Relaxed structures from a DFT study of CH3CHCH2 adsorbed on Ir(111)

They can include metastable forms and reference structures, such as a clean host or a free molecule. Learned potentials proposed many of the starting structures, and made any amorphous part.

A slab (C3H6Ir96), relaxed in rev-vdW-DF2 with the first 64 atoms held:
105
Lattice="10.9144 0 0 -5.4572 9.4522 0 0 0 27.5" pbc="T T F"
Ir 1.364 0.788 6
Ir 4.093 0.788 6
Ir 6.822 0.788 6
Ir 9.55 0.788 6
Ir 0 3.151 6
Ir 2.729 3.151 6
Ir 5.457 3.151 6
Ir 8.186 3.151 6
Ir -1.364 5.514 6
Ir 1.364 5.514 6
Ir 4.093 5.514 6
Ir 6.822 5.514 6
Ir -2.729 7.877 6
Ir 0 7.877 6
Ir 2.729 7.877 6
Ir 5.457 7.877 6
Ir 0 0 8.228
Ir 2.729 0 8.228
Ir 5.457 0 8.228
Ir 8.186 0 8.228
Ir -1.364 2.363 8.228
Ir 1.364 2.363 8.228
Ir 4.093 2.363 8.228
Ir 6.822 2.363 8.228
Ir -2.729 4.726 8.228
Ir 0 4.726 8.228
Ir 2.729 4.726 8.228
Ir 5.457 4.726 8.228
Ir -4.093 7.089 8.228
Ir -1.364 7.089 8.228
Ir 1.364 7.089 8.228
Ir 4.093 7.089 8.228
Ir 0 1.575 10.456
Ir 2.729 1.575 10.456
Ir 5.457 1.575 10.456
Ir 8.186 1.575 10.456
Ir -1.364 3.938 10.456
Ir 1.364 3.938 10.456
Ir 4.093 3.938 10.456
Ir 6.822 3.938 10.456
Ir -2.729 6.301 10.456
Ir 0 6.301 10.456
Ir 2.729 6.301 10.456
Ir 5.457 6.301 10.456
Ir -4.093 8.665 10.456
Ir -1.364 8.665 10.456
Ir 1.364 8.665 10.456
Ir 4.093 8.665 10.456
Ir 1.364 0.788 12.684
Ir 4.093 0.788 12.684
Ir 6.822 0.788 12.684
Ir 9.55 0.788 12.684
Ir 0 3.151 12.684
Ir 2.729 3.151 12.684
Ir 5.457 3.151 12.684
Ir 8.186 3.151 12.684
Ir -1.364 5.514 12.684
Ir 1.364 5.514 12.684
Ir 4.093 5.514 12.684
Ir 6.822 5.514 12.684
Ir -2.729 7.877 12.684
Ir 0 7.877 12.684
Ir 2.729 7.877 12.684
Ir 5.457 7.877 12.684
Ir 0.011 0.004 14.898
Ir -1.353 2.363 14.897
Ir 1.369 2.376 14.913
Ir 4.092 2.362 14.898
Ir 6.825 2.36 14.896
Ir -2.72 4.727 14.897
Ir 0.01 4.726 14.922
Ir 2.714 4.716 14.91
Ir 5.456 4.724 14.901
Ir -4.082 7.091 14.9
Ir -1.351 7.079 14.916
Ir 1.356 7.071 14.915
Ir 4.092 7.082 14.898
Ir 0.004 9.442 14.899
Ir 2.732 9.444 14.9
Ir -2.722 9.451 14.908
Ir 0.008 1.567 17.076
Ir 2.746 1.567 17.083
Ir 5.47 1.569 17.081
Ir 8.196 1.563 17.083
Ir -1.392 3.914 17.064
Ir 4.115 3.929 17.078
Ir 6.827 3.93 17.08
Ir -2.724 6.293 17.078
Ir 2.776 6.315 17.063
Ir 5.478 6.297 17.08
Ir -4.081 8.662 17.082
Ir -1.35 8.665 17.083
Ir 1.378 8.67 17.079
Ir 4.112 8.663 17.082
Ir 1.379 3.94 17.21
Ir 0.025 6.29 17.196
C 0.354 5.761 19.246
C 1.032 4.422 19.29
H 0.328 3.626 19.58
H -0.655 5.764 19.684
H 0.966 6.567 19.678
H 3.018 5.138 19.838
H 2.79 3.383 20.065
C 2.293 4.361 20.133
H 2.027 4.537 21.192

A slab (C3H6Ir96), relaxed in rev-vdW-DF2 with the first 64 atoms held:
105
Lattice="10.9144 0 0 -5.4572 9.4522 0 0 0 27.5" pbc="T T F"
Ir 1.364 0.788 6
Ir 4.093 0.788 6
Ir 6.822 0.788 6
Ir 9.55 0.788 6
Ir 0 3.151 6
Ir 2.729 3.151 6
Ir 5.457 3.151 6
Ir 8.186 3.151 6
Ir -1.364 5.514 6
Ir 1.364 5.514 6
Ir 4.093 5.514 6
Ir 6.822 5.514 6
Ir -2.729 7.877 6
Ir 0 7.877 6
Ir 2.729 7.877 6
Ir 5.457 7.877 6
Ir 0 0 8.228
Ir 2.729 0 8.228
Ir 5.457 0 8.228
Ir 8.186 0 8.228
Ir -1.364 2.363 8.228
Ir 1.364 2.363 8.228
Ir 4.093 2.363 8.228
Ir 6.822 2.363 8.228
Ir -2.729 4.726 8.228
Ir 0 4.726 8.228
Ir 2.729 4.726 8.228
Ir 5.457 4.726 8.228
Ir -4.093 7.089 8.228
Ir -1.364 7.089 8.228
Ir 1.364 7.089 8.228
Ir 4.093 7.089 8.228
Ir 0 1.575 10.456
Ir 2.729 1.575 10.456
Ir 5.457 1.575 10.456
Ir 8.186 1.575 10.456
Ir -1.364 3.938 10.456
Ir 1.364 3.938 10.456
Ir 4.093 3.938 10.456
Ir 6.822 3.938 10.456
Ir -2.729 6.301 10.456
Ir 0 6.301 10.456
Ir 2.729 6.301 10.456
Ir 5.457 6.301 10.456
Ir -4.093 8.665 10.456
Ir -1.364 8.665 10.456
Ir 1.364 8.665 10.456
Ir 4.093 8.665 10.456
Ir 1.364 0.788 12.684
Ir 4.093 0.788 12.684
Ir 6.822 0.788 12.684
Ir 9.55 0.788 12.684
Ir 0 3.151 12.684
Ir 2.729 3.151 12.684
Ir 5.457 3.151 12.684
Ir 8.186 3.151 12.684
Ir -1.364 5.514 12.684
Ir 1.364 5.514 12.684
Ir 4.093 5.514 12.684
Ir 6.822 5.514 12.684
Ir -2.729 7.877 12.684
Ir 0 7.877 12.684
Ir 2.729 7.877 12.684
Ir 5.457 7.877 12.684
Ir 2.742 0.001 14.894
Ir 5.465 0.02 14.929
Ir 8.182 0.001 14.895
Ir 6.805 2.348 14.927
Ir 1.376 2.36 14.905
Ir 4.11 2.357 14.915
Ir 9.547 2.359 14.902
Ir 0.002 4.724 14.895
Ir 2.732 4.721 14.899
Ir 5.462 4.715 14.894
Ir 8.186 4.716 14.9
Ir -4.088 7.087 14.898
Ir -1.357 7.092 14.901
Ir 1.367 7.09 14.901
Ir 4.097 7.086 14.897
Ir -5.453 9.449 14.897
Ir 0.014 1.566 17.081
Ir 2.717 1.572 17.067
Ir 8.222 1.564 17.069
Ir -1.349 3.932 17.081
Ir 1.37 3.935 17.082
Ir 4.102 3.956 17.073
Ir 6.833 3.952 17.072
Ir -2.717 6.292 17.087
Ir 0.012 6.29 17.081
Ir 2.742 6.293 17.082
Ir 5.471 6.297 17.08
Ir -1.363 8.633 17.068
Ir 1.392 8.637 17.078
Ir -4.083 8.654 17.08
Ir 4.11 8.654 17.08
Ir 5.473 1.562 17.367
C 4.683 1.312 19.398
C 5.993 1.856 19.488
H 3.813 1.952 19.574
H 6.067 2.938 19.649
H 4.533 0.262 19.671
H 8.111 1.402 19.722
H 1.573 9.441 19.879
C 7.124 1.065 20.088
H 7.117 1.211 21.184

A slab (C3H6Ir96), relaxed in rev-vdW-DF2 with the first 64 atoms held:
105
Lattice="10.9144 0 0 -5.4572 9.4522 0 0 0 27.5" pbc="T T F"
Ir 1.364 0.788 6
Ir 4.093 0.788 6
Ir 6.822 0.788 6
Ir 9.55 0.788 6
Ir 0 3.151 6
Ir 2.729 3.151 6
Ir 5.457 3.151 6
Ir 8.186 3.151 6
Ir -1.364 5.514 6
Ir 1.364 5.514 6
Ir 4.093 5.514 6
Ir 6.822 5.514 6
Ir -2.729 7.877 6
Ir 0 7.877 6
Ir 2.729 7.877 6
Ir 5.457 7.877 6
Ir 0 0 8.228
Ir 2.729 0 8.228
Ir 5.457 0 8.228
Ir 8.186 0 8.228
Ir -1.364 2.363 8.228
Ir 1.364 2.363 8.228
Ir 4.093 2.363 8.228
Ir 6.822 2.363 8.228
Ir -2.729 4.726 8.228
Ir 0 4.726 8.228
Ir 2.729 4.726 8.228
Ir 5.457 4.726 8.228
Ir -4.093 7.089 8.228
Ir -1.364 7.089 8.228
Ir 1.364 7.089 8.228
Ir 4.093 7.089 8.228
Ir 0 1.575 10.456
Ir 2.729 1.575 10.456
Ir 5.457 1.575 10.456
Ir 8.186 1.575 10.456
Ir -1.364 3.938 10.456
Ir 1.364 3.938 10.456
Ir 4.093 3.938 10.456
Ir 6.822 3.938 10.456
Ir -2.729 6.301 10.456
Ir 0 6.301 10.456
Ir 2.729 6.301 10.456
Ir 5.457 6.301 10.456
Ir -4.093 8.665 10.456
Ir -1.364 8.665 10.456
Ir 1.364 8.665 10.456
Ir 4.093 8.665 10.456
Ir 1.364 0.788 12.684
Ir 4.093 0.788 12.684
Ir 6.822 0.788 12.684
Ir 9.55 0.788 12.684
Ir 0 3.151 12.684
Ir 2.729 3.151 12.684
Ir 5.457 3.151 12.684
Ir 8.186 3.151 12.684
Ir -1.364 5.514 12.684
Ir 1.364 5.514 12.684
Ir 4.093 5.514 12.684
Ir 6.822 5.514 12.684
Ir -2.729 7.877 12.684
Ir 0 7.877 12.684
Ir 2.729 7.877 12.684
Ir 5.457 7.877 12.684
Ir 0.008 0.001 14.9
Ir 2.734 0.003 14.897
Ir 5.458 0.002 14.901
Ir -1.354 2.364 14.899
Ir 1.375 2.377 14.911
Ir 4.093 2.38 14.911
Ir 6.821 2.364 14.899
Ir -2.725 4.721 14.908
Ir 0.016 4.719 14.916
Ir 2.731 4.716 14.923
Ir 5.449 4.716 14.914
Ir -1.361 7.079 14.901
Ir 1.368 7.081 14.898
Ir 4.097 7.078 14.898
Ir 6.823 7.077 14.898
Ir 2.734 9.451 14.896
Ir 2.741 1.526 17.059
Ir 0.002 1.563 17.079
Ir 5.475 1.561 17.081
Ir 8.196 1.568 17.081
Ir -1.357 3.924 17.083
Ir 6.838 3.926 17.083
Ir -2.721 6.292 17.083
Ir 0.006 6.302 17.076
Ir 2.736 6.336 17.067
Ir 5.468 6.3 17.076
Ir -4.083 8.649 17.081
Ir -1.352 8.649 17.081
Ir 1.374 8.665 17.079
Ir 4.108 8.663 17.083
Ir 1.382 3.928 17.208
Ir 4.096 3.929 17.196
C 3.481 3.929 19.248
C 1.981 3.862 19.288
H 1.632 2.86 19.585
H 3.977 3.052 19.688
H 3.882 4.857 19.681
H 1.627 5.947 19.824
H 0.21 4.889 20.052
C 1.306 4.936 20.123
H 1.586 4.797 21.185

A slab (C3H6Ir96), relaxed in rev-vdW-DF2 with the first 64 atoms held:
105
Lattice="10.9144 0 0 -5.4572 9.4522 0 0 0 27.5" pbc="T T F"
Ir 1.364 0.788 6
Ir 4.093 0.788 6
Ir 6.822 0.788 6
Ir 9.55 0.788 6
Ir 0 3.151 6
Ir 2.729 3.151 6
Ir 5.457 3.151 6
Ir 8.186 3.151 6
Ir -1.364 5.514 6
Ir 1.364 5.514 6
Ir 4.093 5.514 6
Ir 6.822 5.514 6
Ir -2.729 7.877 6
Ir 0 7.877 6
Ir 2.729 7.877 6
Ir 5.457 7.877 6
Ir 0 0 8.228
Ir 2.729 0 8.228
Ir 5.457 0 8.228
Ir 8.186 0 8.228
Ir -1.364 2.363 8.228
Ir 1.364 2.363 8.228
Ir 4.093 2.363 8.228
Ir 6.822 2.363 8.228
Ir -2.729 4.726 8.228
Ir 0 4.726 8.228
Ir 2.729 4.726 8.228
Ir 5.457 4.726 8.228
Ir -4.093 7.089 8.228
Ir -1.364 7.089 8.228
Ir 1.364 7.089 8.228
Ir 4.093 7.089 8.228
Ir 0 1.575 10.456
Ir 2.729 1.575 10.456
Ir 5.457 1.575 10.456
Ir 8.186 1.575 10.456
Ir -1.364 3.938 10.456
Ir 1.364 3.938 10.456
Ir 4.093 3.938 10.456
Ir 6.822 3.938 10.456
Ir -2.729 6.301 10.456
Ir 0 6.301 10.456
Ir 2.729 6.301 10.456
Ir 5.457 6.301 10.456
Ir -4.093 8.665 10.456
Ir -1.364 8.665 10.456
Ir 1.364 8.665 10.456
Ir 4.093 8.665 10.456
Ir 1.364 0.788 12.684
Ir 4.093 0.788 12.684
Ir 6.822 0.788 12.684
Ir 9.55 0.788 12.684
Ir 0 3.151 12.684
Ir 2.729 3.151 12.684
Ir 5.457 3.151 12.684
Ir 8.186 3.151 12.684
Ir -1.364 5.514 12.684
Ir 1.364 5.514 12.684
Ir 4.093 5.514 12.684
Ir 6.822 5.514 12.684
Ir -2.729 7.877 12.684
Ir 0 7.877 12.684
Ir 2.729 7.877 12.684
Ir 5.457 7.877 12.684
Ir -1.36 2.361 14.897
Ir 1.373 2.368 14.902
Ir 4.095 2.363 14.899
Ir 6.825 2.361 14.897
Ir -2.724 4.723 14.898
Ir 0.013 4.727 14.893
Ir 2.738 4.74 14.92
Ir 5.454 4.728 14.894
Ir -1.355 7.087 14.904
Ir 1.385 7.078 14.925
Ir 4.077 7.073 14.927
Ir 6.818 7.085 14.902
Ir -2.726 9.45 14.895
Ir 0.003 9.447 14.901
Ir 2.732 9.441 14.895
Ir 5.457 9.443 14.9
Ir 0.012 1.569 17.085
Ir 2.741 1.565 17.081
Ir 5.471 1.568 17.083
Ir 8.199 1.575 17.078
Ir -1.355 3.929 17.08
Ir 1.366 3.91 17.065
Ir 4.126 3.913 17.073
Ir 6.834 3.931 17.083
Ir -2.719 6.293 17.083
Ir -0.016 6.3 17.069
Ir 5.491 6.286 17.074
Ir -4.079 8.658 17.08
Ir -1.36 8.661 17.083
Ir 1.368 8.679 17.078
Ir 4.108 8.678 17.067
Ir 2.735 6.298 17.366
C 2.09 5.77 19.393
C 3.27 6.558 19.489
H 2.141 4.69 19.562
H 4.211 6.018 19.649
H 1.134 6.225 19.669
H 4.053 8.578 19.705
H 2.283 8.447 19.902
C 3.24 7.937 20.089
H 3.383 7.851 21.182
